Relaxed structures from a DFT study of randomly placed Si atoms on Ru sites in RuSi (Pm-3m); 11.8 per 100 lattice sites, or 24% of the Ru sites

They can include metastable forms, forms that only their symmetry keeps from distorting, and reference structures, such as a clean host or a free molecule. Many lattices were held, and may come from another functional. Learned potentials proposed many of the starting structures, and made any amorphous part.

A periodic cell (81 Ru and 131 Si atoms), relaxed in PBEsol with the lattice free:
212
Lattice="0.2087 -11.9703 6.1081 2.9424 -5.8666 -11.8735 15.1616 2.7853 3.1561" pbc="T T T"
Si 5.295 -5.272 -10.661
Si 4.083 -7.907 -10.352
Si 10.656 -4.322 -9.93
Ru 3.031 -6.085 -9.336
Si 7.915 -5.131 -9.336
Ru 5.971 -8.687 -9.184
Ru 12.633 -5.229 -8.625
Si 4.104 -4.087 -8.537
Ru 5.817 -5.936 -8.346
Ru 9.834 -5.864 -8.301
Si 3.757 -10.11 -8.085
Si 4.266 -7.65 -7.734
Si 7.834 -7.092 -7.52
Si 4.208 -13.267 -7.256
Si 6.651 -3.924 -7.263
Si 7.811 -11.207 -7.231
Si 13.497 -7.148 -7.193
Si 11.007 -4.164 -7.174
Si 10.622 -7.699 -7.1
Si 16.219 -4.409 -6.943
Si 6.262 -9.395 -6.789
Si 17.336 -6.962 -6.784
Si 13.733 -4.403 -6.705
Ru 5.718 -15.238 -6.273
Ru 8.702 -9.117 -6.299
Si 14.497 -2.171 -6.163
Ru 3.017 -8.942 -6.061
Si 8.751 -4.068 -6.136
Si 15.703 -8.679 -5.953
Si 5.298 -5.901 -5.959
Ru 5.896 -12.243 -5.891
Ru 15.178 -6.222 -5.717
Si 3.162 -4.72 -5.731
Ru 12.183 -5.759 -5.555
Ru 12.075 -2.738 -5.583
Si 3.538 -11.294 -5.541
Si 6.016 -2.496 -5.54
Ru 11.941 -8.691 -5.394
Ru 9.269 -6.272 -5.439
Ru 8.976 -11.887 -5.181
Si 5.052 -8.082 -4.97
Si 16.499 -2.068 -4.885
Si 7.44 -13.618 -4.658
Si 14.04 -9.676 -4.602
Si 4.681 -13.975 -4.543
Si 11.109 -10.733 -4.539
Si 1.777 -7.626 -4.489
Si 7.17 -5.186 -4.525
Si 16.965 -4.752 -4.52
Si 8.519 -2.429 -4.543
Si 12.66 -12.7 -4.289
Si 7.946 -9.929 -4.16
Si 13.222 -1.174 -4.2
Si 5.264 -10.521 -4.121
Si 13.478 -7.29 -4.06
Si 10.526 -4.414 -4.068
Si 13.37 -4.245 -4.096
Si 7.931 -7.53 -4.004
Si 10.587 -1.319 -4.007
Si 4.789 -4.394 -3.87
Si 10.111 -13.685 -3.846
Si 10.53 -7.501 -3.8
Si 2.471 -14.032 -3.584
Si 15.501 -12.979 -3.603
Si 17.045 -9.657 -3.613
Si 15.946 -6.928 -3.572
Ru 6.486 -15.373 -3.448
Ru 6.621 -3.038 -3.261
Si 15.416 -3.455 -3.176
Ru 6.003 -12.498 -3.086
Ru 3.109 -11.615 -3.053
Si 2.909 -3.203 -3.11
Ru 3.305 -8.624 -2.973
Ru 6.204 -8.703 -2.901
Ru 17.763 -11.991 -2.84
Si 9.355 -11.344 -2.793
Si 3.576 -6.207 -2.757
Ru 11.98 -2.828 -2.659
Ru 12.154 -5.795 -2.589
Ru 12.01 -14.419 -2.527
Ru 14.905 -8.929 -2.544
Ru 14.971 -15.065 -2.357
Ru 12.004 -8.702 -2.373
Ru 9.215 -5.902 -2.432
Ru 11.736 -11.624 -2.327
Ru 6.18 -5.806 -2.338
Ru 9.196 -2.93 -2.274
Ru 9.155 -15.073 -2.186
Ru 9.045 -8.829 -2.186
Si 14.658 -5.562 -2.135
Si 4.783 -1.917 -2.14
Si 15.694 -11.096 -2.012
Si 13.808 -12.806 -1.88
Si 17.16 -14.087 -1.734
Si 4.461 -13.352 -1.707
Si 7.966 -13.033 -1.712
Si 14.114 -1.86 -1.736
Si 1.692 -1.697 -1.713
Si 4.894 -10.54 -1.618
Si 1.72 -10.292 -1.632
Si 1.772 -4.842 -1.607
Si 7.409 -1.436 -1.475
Si 1.912 -7.612 -1.27
Si 16.647 -7.614 -1.252
Ru 2.736 -14.857 -1.092
Si 13.409 -10.284 -1.102
Si 4.931 -7.59 -1.146
Si 7.733 -4.4 -1.064
Si 16.495 -2.538 -1.088
Si 10.582 -1.418 -1.109
Si 13.526 -7.454 -0.991
Si 7.663 -7.318 -1.015
Si 10.687 -4.389 -1.037
Si 13.252 -4.078 -1.012
Si 10.549 -13.286 -0.857
Si 10.731 -10.101 -0.886
Si 10.643 -7.267 -0.944
Si 7.993 -10.594 -0.83
Ru 3.701 -0.22 -0.803
Si 5.215 -4.388 -0.701
Ru 3.264 -3.123 -0.48
Ru 6.231 -12.152 -0.256
Ru 0.717 -0.154 -0.304
Ru 3.037 -12.069 -0.226
Ru 15.66 -0.454 -0.161
Ru 3.432 -9.209 -0.128
Si 11.89 0.403 0.027
Ru 14.812 -11.729 0.194
Ru 6.35 -9.175 0.193
Ru 15.131 -8.824 0.307
Ru 3.418 -6.254 0.326
Ru 15.376 -5.943 0.272
Ru 12.179 -5.827 0.397
Si 6.542 -2.658 0.398
Ru 9.363 0.195 0.437
Ru 9.126 -5.819 0.453
Ru 11.923 -11.738 0.597
Ru 12.18 -8.794 0.616
Ru 6.18 -6.252 0.572
Ru 14.487 -2.903 0.62
Ru 9.309 -8.99 0.656
Ru 9.828 -2.841 0.713
Ru 6.295 -0.177 0.656
Si 4.016 -14.11 0.776
Ru 9.008 -12.054 0.857
Si 1.59 -13.622 1.13
Si 4.742 -10.935 1.116
Si 12.145 -3.303 1.079
Si 13.597 -0.72 1.102
Si 2.017 -4.463 1.192
Si 4.167 -1.392 1.256
Si 1.824 -10.689 1.4
Si 16.385 -10.355 1.536
Si 4.658 -7.888 1.54
Si 1.856 -7.428 1.743
Si 7.827 -7.598 1.763
Si 13.961 -7.458 1.804
Si 7.987 -4.094 1.766
Si 13.58 -10.375 1.871
Si 4.754 -4.651 2.002
Si 10.623 -10.421 2.135
Si 7.806 -10.262 2.087
Si 14.174 -4.796 2.078
Si 6.9 -12.586 2.157
Si 10.66 -5.038 2.221
Si 8.288 -1.355 2.216
Si 10.799 -1.229 2.206
Si 10.758 -7.493 2.324
Si 13.729 1.648 2.314
Ru 3.307 -12.661 2.57
Ru 3.559 -9.699 2.723
Ru 6.033 -2.66 2.677
Ru 15.555 -0.439 2.835
Ru 0.677 -9.223 2.946
Si 13.617 -2.384 2.988
Ru 15.04 -11.905 3.063
Si 6.315 -6.421 3.133
Ru 15.253 -9.055 3.24
Ru 6.195 -8.831 3.229
Ru 15.686 -6.253 3.229
Ru 15.779 -3.315 3.178
Ru 12.722 -6.143 3.293
Ru 2.824 -5.571 3.255
Ru 12.697 -0.254 3.341
Ru 8.702 -5.921 3.35
Ru 9.143 -8.851 3.527
Ru 12.14 -11.829 3.583
Si 5.35 -11.225 3.572
Ru 12.268 -8.974 3.585
Ru 9.627 -3.206 3.56
Ru 9.231 -11.947 3.674
Si 11.979 -3.841 3.854
Si 2.147 -11.013 4.059
Si 3.883 -7.768 4.073
Si 7.271 -4.204 4.095
Si 13.938 -10.559 4.736
Si 10.508 -10.355 4.771
Si 14.002 -7.743 4.88
Si 7.67 -10.696 5.092
Si 13.812 -5.336 5.243
Si 9.801 -4.828 5.293
Si 10.91 -8.021 5.414
Si 6.423 -8.401 5.557
Si 8.142 -6.663 5.555
Ru 15.652 -9.451 6.045
Ru 15.09 -3.536 6
Si 11.642 -5.962 6.341
Si 4.937 -10.169 6.358
Ru 8.789 -8.867 6.403
Ru 12.834 -9.199 6.575
Si 14.655 -7.924 7.529
Si 10.682 -9.846 7.593

A periodic cell (81 Ru and 131 Si atoms), relaxed in PBEsol with the lattice free:
212
Lattice="0.2823 -5.8275 11.9193 -8.8928 9.2613 6.0079 -11.818 -8.9726 -3.3781" pbc="T T T"
Si -12.75 -7.005 -1.492
Ru -11.594 -9.071 -0.854
Ru -14.575 -5.754 -0.406
Ru -5.798 -2.571 -0.265
Ru -11.771 -2.823 -0.031
Si -11.655 -5.572 0.087
Ru -8.894 -5.422 0.145
Ru -8.826 -2.595 0.105
Si -9.949 -7.525 0.27
Si -15.993 -4.238 1.089
Si -13.424 -4.112 1.077
Si -1.29 -1.728 1.236
Si -7.49 -7.151 1.331
Si -7.217 -3.933 1.299
Si -4.18 -1.499 1.341
Si -13.888 -7.519 1.39
Si -4.498 -4.332 1.387
Si -7.814 -0.866 1.407
Si -13.096 -1.304 1.476
Si -10.121 -4.002 1.565
Si -10.415 -1.397 1.627
Si -11.717 -8.528 1.784
Si -15.259 -0.251 2.133
Ru -9.265 -8.833 2.168
Ru -5.777 0.198 2.215
Ru -17.671 -0.307 2.333
Si -11.94 -5.579 2.5
Ru -17.655 -3.234 2.642
Ru -2.753 0.188 2.634
Si -9.013 2.821 2.618
Ru -14.706 -2.729 2.699
Ru -14.48 -5.575 2.795
Ru -6.193 -5.577 2.827
Ru -11.804 -3.032 2.82
Ru -2.859 -2.853 2.809
Ru -5.814 -2.662 2.792
Si -8.644 -5.286 3.003
Ru -8.736 -2.673 3.027
Si -12.444 -10.588 3.059
Ru -11.762 -0.027 3.124
Si -11.706 3.218 3.234
Ru -8.845 0.355 3.254
Si -14.064 1.241 3.467
Ru -5.572 2.872 3.457
Si -18.993 1.33 3.564
Si -10.245 -6.88 3.795
Si -19.125 -1.504 3.928
Si -16.339 -1.527 3.983
Si -1.283 -1.428 4.029
Si -10.103 -10.496 4.135
Si -4.549 -4.183 4.178
Si -4.173 -1.433 4.165
Si -7.166 -1.195 4.243
Si -4.496 0.955 4.223
Si -13.383 -3.909 4.32
Si -13.05 -6.849 4.357
Si -16.022 -4.212 4.352
Si -13.509 -0.981 4.361
Si -7.218 -7.2 4.491
Si -7.467 1.923 4.458
Si -7.202 -4.044 4.558
Si -7.377 4.334 4.595
Ru -12.087 -8.988 4.675
Si -10.434 1.727 4.658
Si -16.577 2.07 4.723
Si -10.25 4.539 4.71
Si -10.842 -3.317 4.99
Si -10.048 -0.8 5.109
Ru -11.749 -12.078 5.182
Ru -9.25 -8.543 5.22
Si -12.947 2.522 5.237
Ru -17.659 -0.067 5.294
Ru -17.672 -2.919 5.492
Ru -14.712 -8.512 5.601
Ru -5.669 -5.62 5.748
Ru -14.8 -2.467 5.692
Ru -14.424 -5.484 5.785
Ru -5.663 -2.613 5.782
Ru -2.743 -2.504 5.79
Ru -14.847 0.714 5.798
Si -5.319 3.218 5.837
Si -13.567 -10.592 5.934
Ru -8.51 -5.694 5.882
Ru -14.939 3.744 5.873
Ru -11.785 6.177 5.874
Ru -11.372 -6.127 5.99
Ru -8.681 -2.657 5.97
Si -5.551 -0.188 6.035
Ru -12.029 0.316 5.997
Ru -8.788 5.913 5.973
Ru -7.962 0.309 6.09
Ru -8.992 3.011 6.272
Si -12.407 -2.006 6.446
Si -2.422 -0.02 6.61
Si -10.925 -9.937 6.705
Si -3.714 -4.681 6.687
Si -19.203 -1.32 6.747
Si -11.327 3.685 6.699
Si -12.667 -7.997 6.925
Si -12.61 -4.328 6.913
Si -7.707 -7.716 7.013
Si -16.145 -0.861 7.144
Si -15.982 -7.06 7.232
Si -10.009 -4.439 7.233
Si -7.006 -4.187 7.234
Si -16.127 -3.885 7.248
Si -10.057 0.973 7.199
Si -6.874 2.213 7.313
Si -10.091 -7.52 7.436
Si -7.616 -10.286 7.592
Si -13.25 1.825 7.608
Si -4.166 2.052 7.634
Si -7.325 4.591 7.557
Si -3.894 -1.565 7.734
Si -7.48 -1.428 7.693
Si -5.901 -6.229 8.247
Si -13.87 -5.933 8.236
Ru -17.839 -2.431 8.326
Si -9.729 -2.05 8.342
Si -12.856 -0.554 8.382
Ru -5.74 0.357 8.375
Si -9.633 3.852 8.544
Ru -6.063 -8.706 8.585
Ru -14.397 -8.309 8.631
Ru -2.821 -3.658 8.634
Ru -11.977 -2.925 8.7
Si -11.179 -11.388 8.817
Ru -17.456 -5.365 8.763
Ru -5.724 -2.548 8.756
Ru -14.933 -2.219 8.832
Ru -15.037 0.752 8.787
Ru -8.798 6.191 8.796
Ru -11.603 -8.918 8.905
Ru -11.467 -5.913 8.906
Ru -8.497 -5.706 8.905
Ru -12.074 3.508 8.925
Ru -8.741 -8.589 9.129
Ru -8.868 0.145 9.165
Ru -8.859 -11.542 9.251
Si -13.505 -10.524 9.332
Ru -5.642 3.171 9.281
Si -7.871 -3.358 9.512
Si -11.384 1.021 9.532
Si -15.258 -4.472 9.624
Si -4.822 -4.569 9.689
Si -16.652 -0.721 9.748
Si -10.124 -4.124 9.796
Si -15.641 -6.82 9.922
Si -0.98 -4.966 9.883
Si -18.525 -3.682 10.222
Si -12.847 -7.337 10.339
Si -7.132 -7.3 10.27
Si -4.479 -0.597 10.338
Si -7.13 4.739 10.329
Si -7.236 -10.044 10.405
Si -12.773 -4.485 10.424
Si -7.02 -1.166 10.366
Si -9.376 2.278 10.362
Si -10.056 -9.948 10.541
Si -9.863 -6.955 10.536
Si -6.872 1.455 10.47
Si -18.156 -6.776 10.629
Si -3.297 -6.803 10.677
Si -13.336 -2.019 10.695
Si -10.891 4.669 10.719
Si -10.154 -0.877 10.801
Si -13.717 1.438 10.775
Si -2.857 -3.07 11.121
Si -7.698 -5.063 11.199
Si -15.799 -2.539 11.243
Ru -11.107 -2.907 11.495
Ru -14.541 -8.652 11.55
Ru -16.955 -4.827 11.624
Ru -5.173 -2.377 11.618
Ru -11.788 2.53 11.579
Ru -8.906 5.629 11.597
Ru -14.316 -5.831 11.709
Si -5.46 -5.843 11.671
Ru -15.354 -0.059 11.652
Ru -11.406 -5.805 11.93
Ru -12.333 -0.288 11.918
Ru -8.123 -2.762 11.997
Si -2.015 -5.257 12.123
Ru -8.332 0.133 12.094
Si -8.059 3.321 12.052
Ru -18.065 -2.263 12.301
Ru -5.426 0.618 12.306
Si -16.323 -7.123 12.363
Si -19.181 -4.391 12.627
Si -10.473 0.978 12.732
Si -9.418 -4.74 12.814
Si -14.323 -3.653 12.821
Si -10.032 -1.489 13.201
Si -6.421 -3.632 13.338
Si -6.781 -1.167 13.316
Si -9.96 4.42 13.309
Si -3.932 -3.777 13.368
Si -12.049 -4 13.454
Si -4.087 -1.168 13.486
Si -12.915 1.429 13.601
Si -13.445 -1.123 13.728
Si -16.683 -3.827 13.802
Si -8.67 1.957 13.934
Ru -11.038 2.678 14.475
Ru -11.325 -0.221 14.837
Ru -14.952 -2.455 14.923
Ru -8.502 -0.352 14.992
Ru -5.661 -0.081 15.087
Si -13.339 -0.665 16.221
Si -9.849 1.41 16.184
Si -7.13 1.34 16.414
Ru -8.465 3.04 17.502

A periodic cell (81 Ru and 131 Si atoms), relaxed in PBEsol with the lattice free:
212
Lattice="0.315 -5.8391 11.9185 -8.8756 9.2715 5.9787 -11.8177 -8.9769 -3.4037" pbc="T T T"
Si -12.73 -7.057 -1.674
Ru -11.597 -9.076 -0.843
Ru -14.499 -5.738 -0.502
Ru -5.764 -2.547 -0.298
Ru -11.758 -2.827 -0.086
Si -11.797 -5.554 -0.035
Ru -8.883 -5.412 0.055
Ru -8.822 -2.6 0.089
Si -9.974 -7.49 0.269
Si -15.977 -4.226 1.041
Si -13.423 -4.079 1.059
Si -13.861 -7.498 1.301
Si -7.261 -3.975 1.302
Si -1.3 -1.749 1.252
Si -4.158 -1.507 1.319
Si -7.529 -7.097 1.355
Si -4.499 -4.356 1.378
Si -13.087 -1.317 1.437
Si -7.801 -0.875 1.391
Si -10.032 -4.094 1.621
Si -10.424 -1.435 1.55
Si -11.749 -8.56 1.848
Si -15.24 -0.247 2.105
Ru -9.293 -8.822 2.16
Ru -5.759 0.206 2.179
Ru -17.658 -0.306 2.311
Si -11.953 -5.598 2.38
Ru -17.644 -3.232 2.615
Ru -2.747 0.167 2.626
Si -8.944 2.855 2.572
Ru -14.699 -2.717 2.681
Ru -14.489 -5.569 2.755
Ru -6.214 -5.557 2.82
Ru -11.784 -3.055 2.769
Ru -2.861 -2.876 2.807
Ru -5.828 -2.653 2.763
Ru -8.774 -2.584 3.043
Ru -11.728 -0.05 3.077
Si -12.525 -10.735 3.202
Ru -8.801 0.442 3.21
Si -11.721 3.203 3.23
Si -8.652 -5.247 3.28
Si -14.065 1.264 3.442
Ru -5.521 2.895 3.425
Si -18.966 1.336 3.554
Si -10.321 -6.92 3.703
Si -19.118 -1.501 3.905
Si -16.331 -1.514 3.967
Si -1.271 -1.458 4.08
Si -4.161 -1.427 4.142
Si -10.085 -10.512 4.154
Si -4.529 -4.166 4.159
Si -7.126 -1.136 4.189
Si -4.482 0.957 4.187
Si -13.007 -6.783 4.307
Si -16.012 -4.208 4.329
Si -13.372 -3.894 4.29
Si -13.502 -0.963 4.327
Ru -12.059 -8.932 4.516
Si -7.16 -7.2 4.496
Si -7.394 1.936 4.461
Si -7.13 -3.963 4.551
Si -10.395 1.72 4.629
Si -7.337 4.348 4.59
Si -16.554 2.087 4.711
Si -10.21 4.49 4.672
Si -10.839 -3.438 4.968
Si -10.008 -0.844 4.991
Ru -11.759 -12.12 5.145
Ru -9.255 -8.507 5.186
Si -12.92 2.516 5.241
Ru -17.653 -0.058 5.277
Ru -14.659 -8.518 5.544
Ru -17.665 -2.915 5.466
Ru -5.622 -5.604 5.719
Ru -14.787 -2.462 5.668
Ru -8.44 -5.627 5.817
Ru -14.399 -5.484 5.754
Ru -5.642 -2.573 5.774
Ru -2.757 -2.526 5.775
Ru -14.815 0.741 5.765
Si -5.285 3.23 5.818
Ru -14.918 3.774 5.818
Ru -11.747 6.131 5.846
Ru -11.316 -6.058 5.942
Ru -11.981 0.287 5.935
Si -13.525 -10.598 5.958
Ru -8.68 -2.653 5.959
Si -5.517 -0.156 6.014
Ru -7.931 0.304 6.05
Ru -8.782 5.889 5.958
Ru -8.961 2.995 6.26
Ru -9.295 -11.569 6.373
Si -12.368 -2.02 6.406
Si -10.917 -9.828 6.602
Si -2.398 -0.002 6.55
Si -3.683 -4.704 6.687
Si -19.203 -1.33 6.732
Si -11.294 3.686 6.681
Si -12.642 -7.95 6.842
Si -12.601 -4.308 6.912
Si -7.699 -7.726 6.985
Si -16.128 -0.825 7.113
Si -15.928 -7.038 7.191
Si -9.935 -4.458 7.224
Si -6.955 -4.179 7.214
Si -16.1 -3.858 7.23
Si -10.025 0.942 7.155
Si -6.84 2.21 7.292
Si -10.058 -7.478 7.414
Si -7.597 -10.309 7.544
Si -13.134 1.743 7.596
Si -4.134 2.043 7.609
Si -7.313 4.591 7.554
Si -3.853 -1.556 7.731
Si -7.444 -1.434 7.656
Si -5.906 -6.252 8.2
Si -13.824 -5.93 8.219
Ru -17.82 -2.418 8.313
Si -9.724 -2.047 8.26
Si -12.85 -0.595 8.376
Ru -5.699 0.354 8.36
Ru -6.039 -8.711 8.541
Si -9.608 3.831 8.526
Si -11.043 -11.403 8.56
Ru -14.352 -8.306 8.586
Ru -2.8 -3.663 8.616
Ru -17.411 -5.348 8.738
Ru -11.981 -2.903 8.705
Ru -5.694 -2.554 8.738
Ru -15.006 0.782 8.739
Ru -11.566 -8.908 8.824
Ru -14.924 -2.204 8.81
Ru -8.792 6.191 8.776
Ru -11.415 -5.897 8.871
Ru -8.453 -5.734 8.873
Ru -12.059 3.492 8.898
Ru -8.714 -8.617 9.101
Ru -8.852 0.129 9.139
Ru -8.783 -11.556 9.227
Si -13.424 -10.571 9.166
Ru -5.61 3.17 9.263
Si -7.831 -3.377 9.489
Si -11.339 0.997 9.512
Si -4.796 -4.617 9.61
Si -15.205 -4.467 9.595
Si -16.633 -0.673 9.68
Si -10.08 -4.084 9.752
Si -15.596 -6.822 9.889
Si -0.979 -5 9.895
Si -18.5 -3.687 10.207
Si -12.792 -7.346 10.305
Si -7.114 -7.326 10.26
Si -7.005 -1.181 10.326
Si -4.443 -0.557 10.325
Si -9.332 2.262 10.348
Si -7.069 4.734 10.347
Si -7.176 -10.038 10.365
Si -12.729 -4.493 10.403
Si -6.829 1.429 10.433
Si -10.071 -10.005 10.468
Si -9.842 -6.988 10.501
Si -18.116 -6.755 10.604
Si -3.31 -6.905 10.655
Si -13.354 -2.048 10.722
Si -13.667 1.451 10.73
Si -10.86 4.652 10.684
Si -10.1 -0.918 10.777
Si -2.898 -3.123 11.088
Si -7.653 -5.078 11.169
Si -15.838 -2.516 11.205
Ru -14.495 -8.638 11.522
Ru -11.076 -2.923 11.49
Ru -8.886 5.625 11.55
Si -5.407 -5.825 11.634
Ru -16.909 -4.794 11.614
Ru -5.174 -2.302 11.621
Ru -15.332 -0.068 11.589
Ru -11.735 2.52 11.558
Ru -14.283 -5.824 11.671
Ru -11.375 -5.82 11.898
Ru -12.292 -0.29 11.859
Ru -8.089 -2.768 11.964
Si -8.014 3.308 12.035
Si -2.035 -5.311 12.107
Ru -8.286 0.119 12.068
Si -16.281 -7.109 12.33
Ru -5.381 0.648 12.293
Si -19.149 -4.476 12.603
Si -10.424 0.958 12.704
Si -9.378 -4.754 12.774
Si -14.286 -3.636 12.752
Si -9.99 -1.515 13.185
Si -3.876 -3.773 13.333
Si -6.377 -3.638 13.304
Si -6.717 -1.163 13.301
Si -9.918 4.378 13.269
Si -12.015 -4.031 13.443
Si -3.986 -1.125 13.439
Si -12.861 1.415 13.564
Si -13.377 -1.112 13.694
Si -16.623 -3.851 13.795
Si -8.626 1.935 13.923
Ru -10.998 2.654 14.454
Ru -11.27 -0.248 14.811
Ru -14.883 -2.45 14.859
Ru -8.443 -0.383 14.968
Ru -5.604 -0.069 15.072
Si -13.281 -0.681 16.183
Si -9.801 1.386 16.169
Si -7.088 1.317 16.411
Ru -8.425 2.999 17.516
